Relaxed structures from a DFT study of CH3CC adsorbed on Mo/N-terminated β-Mo2N(001)

They can include metastable forms and reference structures, such as a clean host or a free molecule. Learned potentials proposed many of the starting structures, and made any amorphous part.

A slab (C3H3Mo72N36), relaxed in rev-vdW-DF2 with the first 72 atoms held:
114
Lattice="12.0037 0 0 -3.0009 9.0027 0 0 0 27.5" pbc="T T F"
Mo 1.511 1.5 6
Mo 7.512 1.5 6
Mo -1.49 4.501 6
Mo 4.511 4.501 6
Mo 1.51 7.502 6
Mo 7.512 7.502 6
N 0.01 0 6.094
N 6.012 0 6.094
N 3.011 3.001 6.094
N 9.013 3.001 6.094
N 0.01 6.002 6.094
N 6.012 6.002 6.094
Mo 4.511 1.5 6.189
Mo 10.513 1.5 6.189
Mo 1.511 4.501 6.189
Mo 7.512 4.501 6.189
Mo -1.49 7.502 6.189
Mo 4.511 7.502 6.189
Mo 3.011 0 7.997
Mo 9.013 0 7.997
Mo 0.01 3.001 7.997
Mo 6.012 3.001 7.997
Mo 3.011 6.002 7.997
Mo 9.013 6.002 7.997
N 1.511 1.5 8.091
N 7.512 1.5 8.091
N -1.49 4.501 8.091
N 4.511 4.501 8.091
N 1.51 7.502 8.091
N 7.512 7.502 8.091
Mo 0.01 0 8.185
Mo 6.012 0 8.185
Mo 3.011 3.001 8.185
Mo 9.013 3.001 8.185
Mo 0.01 6.002 8.185
Mo 6.012 6.002 8.185
Mo 4.511 1.5 9.993
Mo 10.513 1.5 9.993
Mo 1.511 4.501 9.993
Mo 7.512 4.501 9.993
Mo -1.49 7.502 9.993
Mo 4.511 7.502 9.993
N 3.011 0 10.088
N 9.013 0 10.088
N 0.01 3.001 10.088
N 6.012 3.001 10.088
N 3.011 6.002 10.088
N 9.013 6.002 10.088
Mo 1.511 1.5 10.182
Mo 7.512 1.5 10.182
Mo -1.49 4.501 10.182
Mo 4.511 4.501 10.182
Mo 1.51 7.502 10.182
Mo 7.512 7.502 10.182
Mo 0.01 0 11.99
Mo 6.012 0 11.99
Mo 3.011 3.001 11.99
Mo 9.013 3.001 11.99
Mo 0.01 6.002 11.99
Mo 6.012 6.002 11.99
N 4.511 1.5 12.084
N 10.513 1.5 12.084
N 1.511 4.501 12.084
N 7.512 4.501 12.084
N -1.49 7.502 12.084
N 4.511 7.502 12.084
Mo 3.011 0 12.178
Mo 9.013 0 12.178
Mo 0.01 3.001 12.178
Mo 6.012 3.001 12.178
Mo 3.011 6.002 12.178
Mo 9.013 6.002 12.178
N 6.009 0.004 14.058
Mo 1.516 1.495 14.119
N 3.011 3.003 14.051
N 8.995 3.017 14.052
Mo 10.488 4.505 14.146
N 0.013 5.99 14.056
N 5.996 6.027 14.062
N -2.984 9.001 14.067
Mo 7.524 1.497 14.155
Mo 10.506 1.493 14.192
Mo 1.557 4.535 14.247
Mo 4.496 4.512 14.165
Mo 1.524 7.481 14.158
Mo 4.465 7.473 14.249
Mo 7.504 7.548 14.194
Mo 4.514 1.502 14.262
Mo 7.508 4.54 14.254
Mo -1.511 7.478 14.263
Mo 3.054 3.019 16.048
Mo 6.008 3.025 15.98
Mo 0.01 5.991 16.05
Mo 3.017 6.002 15.99
Mo 9.019 5.991 16.01
Mo 0.037 8.979 15.976
Mo 9.062 0.092 16.083
Mo 11.914 0.073 16.105
Mo -0.035 2.9 16.077
Mo 9.061 2.894 16.068
Mo 6.014 6.011 16.055
Mo 2.972 8.996 16.053
N 1.626 1.463 16.213
N 7.43 1.504 16.285
N -1.5 4.526 16.31
N 1.521 7.462 16.346
N 4.516 4.527 16.352
N 7.508 7.455 16.354
C 10.379 1.516 17.132
C -0.493 1.763 17.837
H 1.15 1.361 19.157
C 0.054 1.458 19.185
H 11.621 0.541 19.612
H -0.179 2.297 19.866

A slab (C3H3Mo72N36), relaxed in rev-vdW-DF2 with the first 72 atoms held:
114
Lattice="12.0037 0 0 -3.0009 9.0027 0 0 0 27.5" pbc="T T F"
Mo 1.511 1.5 6
Mo 7.512 1.5 6
Mo -1.49 4.501 6
Mo 4.511 4.501 6
Mo 1.51 7.502 6
Mo 7.512 7.502 6
N 0.01 0 6.094
N 6.012 0 6.094
N 3.011 3.001 6.094
N 9.013 3.001 6.094
N 0.01 6.002 6.094
N 6.012 6.002 6.094
Mo 4.511 1.5 6.189
Mo 10.513 1.5 6.189
Mo 1.511 4.501 6.189
Mo 7.512 4.501 6.189
Mo -1.49 7.502 6.189
Mo 4.511 7.502 6.189
Mo 3.011 0 7.997
Mo 9.013 0 7.997
Mo 0.01 3.001 7.997
Mo 6.012 3.001 7.997
Mo 3.011 6.002 7.997
Mo 9.013 6.002 7.997
N 1.511 1.5 8.091
N 7.512 1.5 8.091
N -1.49 4.501 8.091
N 4.511 4.501 8.091
N 1.51 7.502 8.091
N 7.512 7.502 8.091
Mo 0.01 0 8.185
Mo 6.012 0 8.185
Mo 3.011 3.001 8.185
Mo 9.013 3.001 8.185
Mo 0.01 6.002 8.185
Mo 6.012 6.002 8.185
Mo 4.511 1.5 9.993
Mo 10.513 1.5 9.993
Mo 1.511 4.501 9.993
Mo 7.512 4.501 9.993
Mo -1.49 7.502 9.993
Mo 4.511 7.502 9.993
N 3.011 0 10.088
N 9.013 0 10.088
N 0.01 3.001 10.088
N 6.012 3.001 10.088
N 3.011 6.002 10.088
N 9.013 6.002 10.088
Mo 1.511 1.5 10.182
Mo 7.512 1.5 10.182
Mo -1.49 4.501 10.182
Mo 4.511 4.501 10.182
Mo 1.51 7.502 10.182
Mo 7.512 7.502 10.182
Mo 0.01 0 11.99
Mo 6.012 0 11.99
Mo 3.011 3.001 11.99
Mo 9.013 3.001 11.99
Mo 0.01 6.002 11.99
Mo 6.012 6.002 11.99
N 4.511 1.5 12.084
N 10.513 1.5 12.084
N 1.511 4.501 12.084
N 7.512 4.501 12.084
N -1.49 7.502 12.084
N 4.511 7.502 12.084
Mo 3.011 0 12.178
Mo 9.013 0 12.178
Mo 0.01 3.001 12.178
Mo 6.012 3.001 12.178
Mo 3.011 6.002 12.178
Mo 9.013 6.002 12.178
N 6.012 0.002 14.051
N 11.996 0.015 14.052
Mo 1.486 1.504 14.146
N 3.014 2.989 14.056
N 8.998 3.025 14.063
N 0.018 6 14.067
N 6.01 6.005 14.057
Mo 1.516 7.497 14.118
Mo 4.558 1.534 14.247
Mo 7.497 1.511 14.165
Mo -1.498 4.548 14.194
Mo 4.525 4.48 14.157
Mo 7.466 4.472 14.249
Mo -1.498 7.494 14.192
Mo 7.524 7.499 14.155
Mo 10.509 1.539 14.254
Mo 1.49 4.477 14.263
Mo 4.514 7.503 14.262
Mo 6.054 0.018 16.048
Mo 9.009 0.024 15.981
Mo 0.017 2.99 16.01
Mo 3.01 2.99 16.05
Mo 6.018 3.001 15.99
Mo 3.038 5.979 15.976
Mo 9.015 3.01 16.055
Mo 5.973 5.995 16.053
Mo -0.09 6.075 16.105
Mo 9.062 6.094 16.083
Mo -2.943 8.896 16.068
Mo -0.034 8.902 16.077
N 1.626 7.465 16.212
N 1.5 1.524 16.31
N 4.521 4.461 16.346
N 7.43 7.505 16.285
N 7.517 1.526 16.352
N 10.509 4.454 16.354
C -1.625 7.517 17.132
C -0.493 7.764 17.837
H 1.149 7.349 19.152
C 0.054 7.455 19.184
H -0.389 6.541 19.612
H -0.168 8.296 19.865

A slab (C3H3Mo72N36), relaxed in rev-vdW-DF2 with the first 72 atoms held:
114
Lattice="12.0037 0 0 -3.0009 9.0027 0 0 0 27.5" pbc="T T F"
Mo 1.511 1.5 6
Mo 7.512 1.5 6
Mo -1.49 4.501 6
Mo 4.511 4.501 6
Mo 1.51 7.502 6
Mo 7.512 7.502 6
N 0.01 0 6.094
N 6.012 0 6.094
N 3.011 3.001 6.094
N 9.013 3.001 6.094
N 0.01 6.002 6.094
N 6.012 6.002 6.094
Mo 4.511 1.5 6.189
Mo 10.513 1.5 6.189
Mo 1.511 4.501 6.189
Mo 7.512 4.501 6.189
Mo -1.49 7.502 6.189
Mo 4.511 7.502 6.189
Mo 3.011 0 7.997
Mo 9.013 0 7.997
Mo 0.01 3.001 7.997
Mo 6.012 3.001 7.997
Mo 3.011 6.002 7.997
Mo 9.013 6.002 7.997
N 1.511 1.5 8.091
N 7.512 1.5 8.091
N -1.49 4.501 8.091
N 4.511 4.501 8.091
N 1.51 7.502 8.091
N 7.512 7.502 8.091
Mo 0.01 0 8.185
Mo 6.012 0 8.185
Mo 3.011 3.001 8.185
Mo 9.013 3.001 8.185
Mo 0.01 6.002 8.185
Mo 6.012 6.002 8.185
Mo 4.511 1.5 9.993
Mo 10.513 1.5 9.993
Mo 1.511 4.501 9.993
Mo 7.512 4.501 9.993
Mo -1.49 7.502 9.993
Mo 4.511 7.502 9.993
N 3.011 0 10.088
N 9.013 0 10.088
N 0.01 3.001 10.088
N 6.012 3.001 10.088
N 3.011 6.002 10.088
N 9.013 6.002 10.088
Mo 1.511 1.5 10.182
Mo 7.512 1.5 10.182
Mo -1.49 4.501 10.182
Mo 4.511 4.501 10.182
Mo 1.51 7.502 10.182
Mo 7.512 7.502 10.182
Mo 0.01 0 11.99
Mo 6.012 0 11.99
Mo 3.011 3.001 11.99
Mo 9.013 3.001 11.99
Mo 0.01 6.002 11.99
Mo 6.012 6.002 11.99
N 4.511 1.5 12.084
N 10.513 1.5 12.084
N 1.511 4.501 12.084
N 7.512 4.501 12.084
N -1.49 7.502 12.084
N 4.511 7.502 12.084
Mo 3.011 0 12.178
Mo 9.013 0 12.178
Mo 0.01 3.001 12.178
Mo 6.012 3.001 12.178
Mo 3.011 6.002 12.178
Mo 9.013 6.002 12.178
N 0.011 0.003 14.051
N 5.994 0.015 14.052
Mo 7.487 1.504 14.146
N 2.996 3.026 14.063
N 9.016 2.989 14.056
N 0.008 6.005 14.057
N 6.02 6 14.067
Mo 7.519 7.498 14.118
Mo 1.496 1.512 14.165
Mo 10.56 1.534 14.247
Mo -1.477 4.479 14.157
Mo 1.464 4.472 14.249
Mo 4.504 4.548 14.194
Mo 1.522 7.498 14.155
Mo 4.504 7.495 14.192
Mo 4.507 1.539 14.254
Mo 7.492 4.477 14.263
Mo -1.487 7.504 14.262
Mo 0.052 0.019 16.048
Mo 3.007 0.024 15.98
Mo 0.016 3.001 15.99
Mo 6.019 2.991 16.01
Mo 9.012 2.991 16.05
Mo 9.04 5.979 15.976
Mo 3.013 3.01 16.055
Mo -0.029 5.996 16.053
Mo 3.06 6.094 16.083
Mo 5.912 6.075 16.105
Mo 3.058 8.896 16.068
Mo 5.967 8.902 16.077
N 7.628 7.466 16.212
N 7.502 1.525 16.311
N -1.481 4.461 16.346
N 1.428 7.505 16.285
N 1.516 1.526 16.352
N 4.507 4.454 16.354
C 4.377 7.518 17.132
C 5.51 7.763 17.835
H 7.158 7.364 19.15
C 6.062 7.453 19.18
H 5.633 6.529 19.602
H 5.825 8.285 19.868

A slab (C3H3Mo72N36), relaxed in rev-vdW-DF2 with the first 72 atoms held:
114
Lattice="12.0037 0 0 -3.0009 9.0027 0 0 0 27.5" pbc="T T F"
Mo 1.511 1.5 6
Mo 7.512 1.5 6
Mo -1.49 4.501 6
Mo 4.511 4.501 6
Mo 1.51 7.502 6
Mo 7.512 7.502 6
N 0.01 0 6.094
N 6.012 0 6.094
N 3.011 3.001 6.094
N 9.013 3.001 6.094
N 0.01 6.002 6.094
N 6.012 6.002 6.094
Mo 4.511 1.5 6.189
Mo 10.513 1.5 6.189
Mo 1.511 4.501 6.189
Mo 7.512 4.501 6.189
Mo -1.49 7.502 6.189
Mo 4.511 7.502 6.189
Mo 3.011 0 7.997
Mo 9.013 0 7.997
Mo 0.01 3.001 7.997
Mo 6.012 3.001 7.997
Mo 3.011 6.002 7.997
Mo 9.013 6.002 7.997
N 1.511 1.5 8.091
N 7.512 1.5 8.091
N -1.49 4.501 8.091
N 4.511 4.501 8.091
N 1.51 7.502 8.091
N 7.512 7.502 8.091
Mo 0.01 0 8.185
Mo 6.012 0 8.185
Mo 3.011 3.001 8.185
Mo 9.013 3.001 8.185
Mo 0.01 6.002 8.185
Mo 6.012 6.002 8.185
Mo 4.511 1.5 9.993
Mo 10.513 1.5 9.993
Mo 1.511 4.501 9.993
Mo 7.512 4.501 9.993
Mo -1.49 7.502 9.993
Mo 4.511 7.502 9.993
N 3.011 0 10.088
N 9.013 0 10.088
N 0.01 3.001 10.088
N 6.012 3.001 10.088
N 3.011 6.002 10.088
N 9.013 6.002 10.088
Mo 1.511 1.5 10.182
Mo 7.512 1.5 10.182
Mo -1.49 4.501 10.182
Mo 4.511 4.501 10.182
Mo 1.51 7.502 10.182
Mo 7.512 7.502 10.182
Mo 0.01 0 11.99
Mo 6.012 0 11.99
Mo 3.011 3.001 11.99
Mo 9.013 3.001 11.99
Mo 0.01 6.002 11.99
Mo 6.012 6.002 11.99
N 4.511 1.5 12.084
N 10.513 1.5 12.084
N 1.511 4.501 12.084
N 7.512 4.501 12.084
N -1.49 7.502 12.084
N 4.511 7.502 12.084
Mo 3.011 0 12.178
Mo 9.013 0 12.178
Mo 0.01 3.001 12.178
Mo 6.012 3.001 12.178
Mo 3.011 6.002 12.178
Mo 9.013 6.002 12.178
Mo 7.507 1.505 14.118
N 3.014 2.997 14.057
N 9.005 3.002 14.068
N 0.025 5.976 14.063
N 6.009 6.014 14.056
Mo 7.538 7.498 14.146
N -2.973 8.987 14.052
N 3.011 8.999 14.05
Mo 1.5 1.503 14.155
Mo 10.521 1.508 14.192
Mo -1.482 4.454 14.194
Mo 1.557 4.531 14.249
Mo 4.499 4.522 14.157
Mo 1.526 7.49 14.165
Mo 4.465 7.468 14.247
Mo 4.509 1.499 14.262
Mo 7.532 4.524 14.263
Mo -1.486 7.463 14.253
Mo 5.985 3.023 15.976
Mo 3.005 6.001 15.989
Mo 6.013 6.013 16.05
Mo 9.006 6.011 16.01
Mo 0.014 8.978 15.98
Mo 2.969 8.985 16.048
Mo 9.058 0.1 16.077
Mo 11.967 0.107 16.068
Mo -0.038 2.908 16.083
Mo 9.113 2.929 16.106
Mo 3.05 3.008 16.053
Mo 0.008 5.993 16.055
N 7.397 1.537 16.213
N 1.594 1.497 16.285
N 4.502 4.542 16.346
N 7.523 7.478 16.31
N -1.485 4.548 16.354
N 1.506 7.477 16.351
C 10.649 1.485 17.131
C 9.517 1.238 17.836
C 8.97 1.547 19.183
H 7.873 1.636 19.156
H 9.4 2.47 19.605
H 9.209 0.714 19.868

A slab (C3H3Mo72N36), relaxed in rev-vdW-DF2 with the first 72 atoms held:
114
Lattice="12.0037 0 0 -3.0009 9.0027 0 0 0 27.5" pbc="T T F"
Mo 1.511 1.5 6
Mo 7.512 1.5 6
Mo -1.49 4.501 6
Mo 4.511 4.501 6
Mo 1.51 7.502 6
Mo 7.512 7.502 6
N 0.01 0 6.094
N 6.012 0 6.094
N 3.011 3.001 6.094
N 9.013 3.001 6.094
N 0.01 6.002 6.094
N 6.012 6.002 6.094
Mo 4.511 1.5 6.189
Mo 10.513 1.5 6.189
Mo 1.511 4.501 6.189
Mo 7.512 4.501 6.189
Mo -1.49 7.502 6.189
Mo 4.511 7.502 6.189
Mo 3.011 0 7.997
Mo 9.013 0 7.997
Mo 0.01 3.001 7.997
Mo 6.012 3.001 7.997
Mo 3.011 6.002 7.997
Mo 9.013 6.002 7.997
N 1.511 1.5 8.091
N 7.512 1.5 8.091
N -1.49 4.501 8.091
N 4.511 4.501 8.091
N 1.51 7.502 8.091
N 7.512 7.502 8.091
Mo 0.01 0 8.185
Mo 6.012 0 8.185
Mo 3.011 3.001 8.185
Mo 9.013 3.001 8.185
Mo 0.01 6.002 8.185
Mo 6.012 6.002 8.185
Mo 4.511 1.5 9.993
Mo 10.513 1.5 9.993
Mo 1.511 4.501 9.993
Mo 7.512 4.501 9.993
Mo -1.49 7.502 9.993
Mo 4.511 7.502 9.993
N 3.011 0 10.088
N 9.013 0 10.088
N 0.01 3.001 10.088
N 6.012 3.001 10.088
N 3.011 6.002 10.088
N 9.013 6.002 10.088
Mo 1.511 1.5 10.182
Mo 7.512 1.5 10.182
Mo -1.49 4.501 10.182
Mo 4.511 4.501 10.182
Mo 1.51 7.502 10.182
Mo 7.512 7.502 10.182
Mo 0.01 0 11.99
Mo 6.012 0 11.99
Mo 3.011 3.001 11.99
Mo 9.013 3.001 11.99
Mo 0.01 6.002 11.99
Mo 6.012 6.002 11.99
N 4.511 1.5 12.084
N 10.513 1.5 12.084
N 1.511 4.501 12.084
N 7.512 4.501 12.084
N -1.49 7.502 12.084
N 4.511 7.502 12.084
Mo 3.011 0 12.178
Mo 9.013 0 12.178
Mo 0.01 3.001 12.178
Mo 6.012 3.001 12.178
Mo 3.011 6.002 12.178
Mo 9.013 6.002 12.178
N 6.002 0.004 14.047
N 2.994 2.998 14.047
N -2.999 8.994 14.04
Mo 1.492 1.503 14.125
Mo 7.509 1.509 14.131
N 8.992 3.022 14.059
N 0.005 5.987 14.06
N 5.985 6.021 14.06
Mo 10.502 1.484 14.211
Mo 4.494 4.505 14.159
Mo 7.505 4.536 14.246
Mo 10.507 4.482 14.191
Mo 1.516 7.486 14.15
Mo 4.449 7.457 14.233
Mo 7.508 7.553 14.192
Mo 4.517 1.509 14.255
Mo 1.546 4.535 14.251
Mo -1.502 7.487 14.266
Mo 3.081 3.042 16.042
Mo 6.017 3.026 15.98
Mo 3.017 6.003 15.988
Mo 9.014 6.005 16.006
Mo 0.034 8.975 15.973
Mo 2.97 8.995 16.044
Mo 9.031 0.087 16.065
Mo 0 2.935 16.132
Mo 9.066 2.915 16.082
Mo 0.009 6.012 16.052
Mo 6.021 6.016 16.051
Mo 11.943 0.048 16.151
N 1.65 1.478 16.2
N 7.414 1.511 16.259
N -1.502 4.53 16.333
N 1.526 7.464 16.344
N 4.532 4.544 16.354
N 7.51 7.462 16.364
C 10.244 1.433 17.132
C 11.479 1.343 17.74
H 0.57 3.285 18.043
C 0.128 2.353 18.61
H 1.023 1.971 19.119
H -0.576 2.811 19.321
